Relaxed structures: P-6m2 TaN(10-10) on C2/c SrGa4O7(100)

6 cells of TaN(10-10) on 1 of SrGa4O7(100), with [0001] along [001]; the film is strained by +4.8% and −1.0% in the plane and −0.9% along its normal. The learned potential PET-MAD placed the film on the substrate, for up to three pairs of terminations. DFT then relaxed up to 6 Å on each side of the interface, with the rest of the substrate held and the rest of the film rigid, and the same atoms of each slab alone.

The interface (24 Ga, 30 N, 42 O, 6 Sr and 30 Ta atoms), relaxed in r2SCAN+rVV10:
132
Lattice="5.7054 0 0 0 9.2136 0 0 0 43.2" pbc="T T F"
O 1.143 0.015 6.593
O 3.999 9.194 6.588
Sr 2.345 2.214 6.922
Sr 5.206 6.998 6.922
Ga 5.364 0.55 7.693
Ga 2.516 8.66 7.686
O 3.418 4.145 7.848
O 0.568 5.059 7.843
O 0.07 2.299 7.877
O 2.922 6.909 7.869
Ga 5.085 3.833 8.546
Ga 2.232 5.376 8.544
O 3.035 0.829 8.829
O 0.172 8.378 8.834
O 4.872 4.059 10.375
O 2.019 5.159 10.375
Ga 3.149 0.813 10.658
Ga 0.296 8.399 10.66
O 4.816 0.436 11.34
Ga 3.211 4.026 11.304
Ga 0.359 5.19 11.305
O 1.963 8.777 11.34
O 2.521 2.38 11.356
O 5.373 6.834 11.363
Sr 0.634 1.728 12.847
O 0.634 4.276 12.847
O 3.487 4.937 12.847
Sr 3.487 7.485 12.847
O 2.158 0.436 14.354
O 4.531 2.369 14.41
Ga 3.885 4.05 14.393
Ga 1.033 5.164 14.393
O 1.678 6.844 14.41
O 5.011 8.777 14.354
Ga 3.818 0.814 15.027
Ga 0.966 8.399 15.027
O 2.22 4.017 15.288
O 5.073 5.197 15.288
O 3.724 0.59 16.884
O 0.871 8.624 16.884
Ga 2.125 3.793 17.145
Ga 4.978 5.421 17.145
Ga 2.058 0.557 17.778
O 1.413 2.237 17.762
O 3.785 4.17 17.818
O 0.933 5.043 17.818
O 4.265 6.976 17.762
Ga 4.911 8.657 17.778
O 5.309 0.331 19.325
Sr 5.309 2.879 19.325
Sr 2.457 6.335 19.325
O 2.457 8.883 19.325
O 0.578 7.081 20.725
O 3.437 2.163 20.779
O 1.152 4.259 20.776
O 3.999 4.988 20.767
Ga 2.753 0.497 20.921
Ga 5.598 8.736 20.932
Ga 5.637 5.527 21.33
Ga 2.791 3.725 21.364
O 1.107 0.645 21.829
O 3.957 8.605 21.873
O 2.747 3.909 23.225
O 5.579 5.575 23.204
Ga 0.905 1.165 23.661
O 0.12 2.845 23.773
Ga 3.754 8.304 23.761
Ga 1.092 4.367 23.93
Ga 3.95 5.106 23.943
O 2.913 6.613 24.033
O 5.314 0.036 24.322
O 2.47 0.303 24.324
N 1.214 4.773 25.813
N 4.086 4.765 25.831
N 1.187 1.763 25.978
N 4.014 1.797 26.012
N 1.15 7.792 26.01
N 4.047 7.839 25.969
Ta 2.582 0.216 26.412
Ta 5.437 0.164 26.402
Ta 2.602 6.396 26.424
Ta 5.456 3.191 26.5
Ta 2.627 3.203 26.566
Ta 5.481 6.375 26.563
N 1.186 0.187 28.23
N 4.035 0.184 28.23
N 1.18 3.265 28.249
N 1.192 6.309 28.246
N 4.027 6.324 28.231
N 4.044 3.276 28.258
Ta 2.61 1.714 29.068
Ta 5.463 1.716 29.067
Ta 2.611 4.804 29.07
Ta 5.463 4.792 29.075
Ta 2.61 7.866 29.057
Ta 5.462 7.871 29.065
N 1.184 1.723 30.743
N 4.037 1.723 30.743
N 1.184 4.794 30.743
N 4.037 4.794 30.743
N 1.184 7.865 30.743
N 4.037 7.865 30.743
Ta 2.61 0.187 31.575
Ta 5.462 0.187 31.575
Ta 2.61 3.258 31.575
Ta 5.462 3.258 31.575
Ta 2.61 6.329 31.575
Ta 5.462 6.329 31.575
N 1.181 0.186 33.249
N 4.034 0.186 33.249
N 1.181 3.257 33.249
N 4.034 3.257 33.249
N 1.181 6.329 33.249
N 4.034 6.329 33.249
Ta 2.613 1.724 34.09
Ta 5.465 1.724 34.09
Ta 2.613 4.795 34.09
Ta 5.465 4.795 34.09
Ta 2.613 7.866 34.09
Ta 5.465 7.866 34.09
N 1.184 1.727 35.778
N 4.036 1.727 35.778
N 1.184 4.798 35.778
N 4.036 4.798 35.778
N 1.184 7.869 35.778
N 4.036 7.869 35.778
Ta 2.612 0.189 36.556
Ta 5.465 0.189 36.556
Ta 2.612 3.261 36.556
Ta 5.465 3.261 36.556
Ta 2.612 6.332 36.556
Ta 5.465 6.332 36.556

The strained slab of P-6m2 TaN(10-10) alone (30 N and 30 Ta atoms), relaxed in r2SCAN+rVV10:
60
Lattice="5.7054 0 0 0 9.2136 0 0 0 24" pbc="T T F"
N 1.183 1.753 6.707
N 4.035 1.753 6.707
N 1.183 4.825 6.707
N 4.035 4.825 6.707
N 1.183 7.896 6.707
N 4.035 7.896 6.707
Ta 2.609 0.218 7.28
Ta 5.462 0.218 7.28
Ta 2.609 3.289 7.28
Ta 5.462 3.289 7.28
Ta 2.609 6.36 7.28
Ta 5.462 6.36 7.28
N 1.182 0.218 9.02
N 4.035 0.218 9.02
N 1.182 3.289 9.02
N 4.035 3.289 9.02
N 1.182 6.361 9.02
N 4.035 6.361 9.02
Ta 2.609 1.754 9.848
Ta 5.461 1.754 9.848
Ta 2.609 4.825 9.848
Ta 5.461 4.825 9.848
Ta 2.609 7.896 9.848
Ta 5.461 7.896 9.848
N 1.182 1.754 11.525
N 4.035 1.754 11.525
N 1.182 4.825 11.525
N 4.035 4.825 11.525
N 1.182 7.897 11.525
N 4.035 7.897 11.525
Ta 2.608 0.218 12.356
Ta 5.461 0.218 12.356
Ta 2.608 3.289 12.356
Ta 5.461 3.289 12.356
Ta 2.608 6.361 12.356
Ta 5.461 6.361 12.356
N 1.18 0.218 14.03
N 4.032 0.218 14.03
N 1.18 3.289 14.03
N 4.032 3.289 14.03
N 1.18 6.36 14.03
N 4.032 6.36 14.03
Ta 2.611 1.756 14.871
Ta 5.464 1.756 14.871
Ta 2.611 4.827 14.871
Ta 5.464 4.827 14.871
Ta 2.611 7.898 14.871
Ta 5.464 7.898 14.871
N 1.182 1.758 16.559
N 4.035 1.758 16.559
N 1.182 4.83 16.559
N 4.035 4.83 16.559
N 1.182 7.901 16.559
N 4.035 7.901 16.559
Ta 2.611 0.221 17.337
Ta 5.463 0.221 17.337
Ta 2.611 3.292 17.337
Ta 5.463 3.292 17.337
Ta 2.611 6.363 17.337
Ta 5.463 6.363 17.337

The interface (24 Ga, 30 N, 42 O, 6 Sr and 30 Ta atoms), relaxed in r2SCAN+rVV10:
132
Lattice="5.7054 0 0 0 9.2136 0 0 0 44.8" pbc="T T F"
O 0.101 2.449 7.251
O 3.186 3.858 7.481
O 2.958 6.832 7.468
O 0.336 5.387 7.578
Ga 5.174 0.917 7.656
Ga 4.935 4.009 7.784
Ga 2.103 5.235 7.817
Ga 2.339 8.292 8.126
O 0.485 8.691 8.13
O 3.442 0.593 8.16
O 4.875 3.921 9.785
O 2.029 5.194 9.796
Ga 3.274 0.928 10.015
Ga 0.274 8.289 9.975
O 2.144 8.602 10.18
Ga 3.219 4.06 10.612
Ga 0.358 5.1 10.579
O 4.919 0.42 10.65
O 2.547 2.344 10.787
O 5.399 6.805 10.761
Sr 0.634 1.728 12.203
O 0.634 4.276 12.203
O 3.487 4.937 12.203
Sr 3.487 7.485 12.203
O 2.158 0.436 13.71
Ga 3.885 4.05 13.75
Ga 1.033 5.164 13.75
O 5.011 8.777 13.71
O 4.531 2.369 13.766
O 1.678 6.844 13.766
Ga 3.818 0.814 14.383
Ga 0.966 8.399 14.383
O 2.22 4.017 14.645
O 5.073 5.197 14.645
O 3.724 0.59 16.24
O 0.871 8.624 16.24
Ga 2.125 3.793 16.501
Ga 4.978 5.421 16.501
Ga 2.058 0.557 17.135
O 1.413 2.237 17.118
O 4.265 6.976 17.118
Ga 4.911 8.657 17.135
O 3.785 4.17 17.175
O 0.933 5.043 17.175
O 5.309 0.331 18.681
Sr 5.309 2.879 18.681
Sr 2.457 6.335 18.681
O 2.457 8.883 18.681
Ga 2.813 0.6 20.191
Ga 5.665 8.613 20.191
O 3.538 2.23 20.317
O 1.25 4.196 20.266
O 4.103 5.019 20.267
O 0.685 6.984 20.318
O 1.113 0.629 21.017
Ga 2.894 3.817 20.995
Ga 0.042 5.397 20.996
O 3.966 8.583 21.019
Ga 0.941 0.87 22.832
Ga 3.794 8.345 22.835
O 2.936 3.829 22.859
O 0.083 5.389 22.861
O 0.387 2.461 23.427
O 3.242 6.756 23.439
O 2.491 0.234 23.538
O 5.344 8.982 23.539
Ga 0.969 4.083 23.94
Ga 3.821 5.13 23.943
Sr 3.927 2.026 24.385
Sr 1.074 7.193 24.387
O 5.109 4.495 25.122
O 2.258 4.706 25.124
N 3.697 0.017 26.865
N 3.682 2.936 26.858
N 0.839 2.955 26.862
N 3.692 6.242 26.863
N 0.829 6.261 26.858
N 0.844 9.178 26.864
Ta 2.256 4.609 27.258
Ta 5.108 4.587 27.258
Ta 2.259 1.517 27.512
Ta 5.128 1.509 27.527
Ta 2.276 7.686 27.527
Ta 5.112 7.678 27.513
N 0.838 4.603 29.115
N 3.691 4.593 29.115
N 0.841 1.529 29.222
N 3.692 1.532 29.226
N 0.839 7.664 29.226
N 3.694 7.667 29.223
Ta 2.266 3.083 30.004
Ta 5.118 3.085 30.003
Ta 2.265 6.111 30.004
Ta 5.119 6.113 30.004
Ta 2.266 9.206 30.045
Ta 5.119 9.204 30.045
N 0.84 3.063 31.695
N 3.692 3.063 31.695
N 0.84 6.134 31.695
N 3.692 6.134 31.695
N 0.84 9.205 31.695
N 3.692 9.205 31.695
Ta 2.265 1.526 32.526
Ta 5.118 1.526 32.526
Ta 2.265 4.598 32.526
Ta 5.118 4.598 32.526
Ta 2.265 7.669 32.526
Ta 5.118 7.669 32.526
N 0.837 1.526 34.2
N 3.69 1.526 34.2
N 0.837 4.597 34.2
N 3.69 4.597 34.2
N 0.837 7.668 34.2
N 3.69 7.668 34.2
Ta 2.268 3.064 35.041
Ta 5.121 3.064 35.041
Ta 2.268 6.135 35.041
Ta 5.121 6.135 35.041
Ta 2.268 9.206 35.041
Ta 5.121 9.206 35.041
N 0.84 3.067 36.729
N 3.692 3.067 36.729
N 0.84 6.138 36.729
N 3.692 6.138 36.729
N 0.84 9.209 36.729
N 3.692 9.209 36.729
Ta 2.268 1.529 37.507
Ta 5.12 1.529 37.507
Ta 2.268 4.601 37.507
Ta 5.12 4.601 37.507
Ta 2.268 7.672 37.507
Ta 5.12 7.672 37.507

The interface (24 Ga, 30 N, 42 O, 6 Sr and 30 Ta atoms), relaxed in r2SCAN+rVV10:
132
Lattice="5.7054 0 0 0 9.2136 0 0 0 46.08" pbc="T T F"
O 3.527 9.06 7.047
Sr 4.581 6.844 7.46
O 5.555 2.338 8.013
O 3.481 4.676 7.957
Ga 4.614 0.867 8.154
O 0.439 5.246 8.209
Ga 2.163 8.857 8.355
Ga 4.971 3.895 8.673
O 2.631 7.177 8.838
O 0.29 8.779 8.809
Ga 2.101 5.417 8.856
O 3.082 0.997 9.272
O 4.805 3.959 10.582
O 1.937 4.927 10.633
Ga 0.311 8.374 10.767
Ga 3.169 0.825 11.085
O 5.331 6.785 11.326
Ga 0.287 5.108 11.493
O 4.846 0.33 11.573
Ga 3.206 3.977 11.57
O 1.915 8.768 11.555
O 2.66 2.317 11.943
Sr 0.634 1.728 13.084
O 0.634 4.276 13.084
O 3.487 4.937 13.084
Sr 3.487 7.485 13.084
O 2.158 0.436 14.591
O 4.531 2.369 14.647
Ga 3.885 4.05 14.63
Ga 1.033 5.164 14.63
O 1.678 6.844 14.647
O 5.011 8.777 14.591
Ga 3.818 0.814 15.264
Ga 0.966 8.399 15.264
O 2.22 4.017 15.525
O 5.073 5.197 15.525
O 3.724 0.59 17.121
O 0.871 8.624 17.121
Ga 2.125 3.793 17.382
Ga 4.978 5.421 17.382
Ga 2.058 0.557 18.015
O 1.413 2.237 17.999
O 4.265 6.976 17.999
Ga 4.911 8.657 18.015
O 3.785 4.17 18.055
O 0.933 5.043 18.055
O 5.309 0.331 19.562
Sr 5.309 2.879 19.562
Sr 2.457 6.335 19.562
O 2.457 8.883 19.562
O 3.399 2.281 20.995
O 1.119 4.251 21.036
Ga 2.739 0.583 21.103
O 0.575 7.042 21.063
Ga 5.601 8.724 21.167
O 3.889 5.194 21.647
Ga 2.673 3.685 21.814
Ga 0.056 5.507 21.83
O 1.102 0.666 21.999
O 3.939 8.743 22.04
O 2.618 3.986 23.656
Ga 3.772 5.425 23.67
O 5.644 5.36 23.712
Ga 0.879 0.884 23.903
Ga 3.75 8.62 23.934
O 0.127 2.487 24.163
O 3.102 6.914 24.32
O 5.483 8.709 24.385
Ga 0.97 3.968 24.598
O 2.432 0.367 24.671
Sr 1.207 7.393 25.768
O 1.343 4.85 26.118
Ta 1.362 4.683 28.035
N 5.642 6.306 28.232
N 2.774 0.107 28.297
N 5.665 0.107 28.28
N 2.794 3.207 28.269
N 5.638 3.206 28.262
N 2.777 6.295 28.254
Ta 1.366 1.631 28.9
Ta 4.217 1.66 28.897
Ta 4.216 7.813 28.921
Ta 4.216 4.753 28.993
Ta 1.369 7.832 28.983
N 2.783 1.68 30.617
N 5.657 1.68 30.614
N 2.791 7.8 30.648
N 5.649 7.799 30.645
N 2.868 4.738 30.714
N 5.575 4.74 30.71
Ta 1.368 3.236 31.44
Ta 1.368 6.227 31.45
Ta 1.367 0.136 31.46
Ta 4.22 0.136 31.457
Ta 4.221 3.221 31.475
Ta 4.221 6.255 31.483
N 2.794 0.133 33.14
N 5.647 0.133 33.14
N 2.794 3.204 33.14
N 5.647 3.204 33.14
N 2.794 6.275 33.14
N 5.647 6.275 33.14
Ta 1.367 1.668 33.971
Ta 4.22 1.668 33.971
Ta 1.367 4.739 33.971
Ta 4.22 4.739 33.971
Ta 1.367 7.811 33.971
Ta 4.22 7.811 33.971
N 2.792 1.668 35.645
N 5.644 1.668 35.645
N 2.792 4.739 35.645
N 5.644 4.739 35.645
N 2.792 7.81 35.645
N 5.644 7.81 35.645
Ta 1.37 0.134 36.486
Ta 4.223 0.134 36.486
Ta 1.37 3.205 36.486
Ta 4.223 3.205 36.486
Ta 1.37 6.277 36.486
Ta 4.223 6.277 36.486
N 2.794 0.137 38.174
N 5.647 0.137 38.174
N 2.794 3.208 38.174
N 5.647 3.208 38.174
N 2.794 6.279 38.174
N 5.647 6.279 38.174
Ta 1.37 1.671 38.952
Ta 4.222 1.671 38.952
Ta 1.37 4.742 38.952
Ta 4.222 4.742 38.952
Ta 1.37 7.813 38.952
Ta 4.222 7.813 38.952
